Relaxed crystal structures

In7AlAs8 (F-43m), relaxed in r2SCAN+rVV10:
{"group": "F-43m", "cell": {"a": 12.055}, "sites": [["In", "4a", 0, 0, 0], ["In", "24g", 0.0007, 0.25, 0.25], ["Al", "4b", 0.5, 0.5, 0.5], ["As", "16e", 0.3804, 0.3804, 0.3804], ["As", "16e", 0.875, 0.875, 0.875]]}

BaIn2Te4 (Cccm), relaxed in r2SCAN+rVV10:
{"group": "Cccm", "cell": {"a": 7.177, "b": 12.089, "c": 12.185}, "sites": [["Ba", "4a", 0, 0, 0.25], ["In", "8l", 0.0017, 0.2611, 0], ["Te", "8k", 0.25, 0.25, 0.1787], ["Te", "8l", 0.2343, 0.9284, 0]]}

CdIn3AsTe4 (P1), relaxed in r2SCAN+rVV10:
{"group": "P1", "cell": {"a": 6.231, "b": 7.602, "c": 7.644, "alpha": 80.66, "beta": 66.17, "gamma": 65.89}, "sites": [["Cd", "1a", 0, 0, 0], ["In", "1a", 0.2164, 0.39, 0.1987], ["In", "1a", 0.398, 0.8131, 0.3942], ["In", "1a", 0.5982, 0.1964, 0.5876], ["As", "1a", 0.5588, 0.0972, 0.2923], ["Te", "1a", 0.1212, 0.3322, 0.8878], ["Te", "1a", 0.4035, 0.687, 0.0672], ["Te", "1a", 0.7572, 0.509, 0.5238], ["Te", "1a", 0.9362, 0.8702, 0.7019]]}

AgIn5Te8 (P-42m), relaxed in r2SCAN+rVV10:
{"group": "P-42m", "cell": {"a": 6.23, "c": 12.595}, "sites": [["Ag", "1a", 0, 0, 0], ["In", "1b", 0.5, 0.5, 0.5], ["In", "4m", 0, 0.5, 0.244], ["Te", "4n", 0.2232, 0.2232, 0.3877], ["Te", "4n", 0.2727, 0.2727, 0.8883]]}

InAlSb2 (P-4m2), relaxed in r2SCAN+rVV10:
{"group": "P-4m2", "cell": {"a": 4.476, "c": 6.34}, "sites": [["In", "1a", 0, 0, 0], ["Al", "1c", 0.5, 0.5, 0.5], ["Sb", "2g", 0, 0.5, 0.2669]]}

In5SnSb3Te (P1), relaxed in r2SCAN+rVV10:
{"group": "P1", "cell": {"a": 6.549, "b": 8.034, "c": 8.017, "alpha": 80.25, "beta": 65.87, "gamma": 65.92}, "sites": [["In", "1a", 0, 0, 0], ["In", "1a", 0.1793, 0.4049, 0.201], ["In", "1a", 0.3926, 0.8074, 0.385], ["In", "1a", 0.602, 0.1951, 0.5753], ["In", "1a", 0.7985, 0.6151, 0.7836], ["Sn", "1a", 0.0499, 0.1037, 0.2897], ["Sb", "1a", 0.2497, 0.5044, 0.49], ["Sb", "1a", 0.4368, 0.9036, 0.6896], ["Sb", "1a", 0.8452, 0.704, 0.0877], ["Te", "1a", 0.642, 0.3071, 0.8876]]}
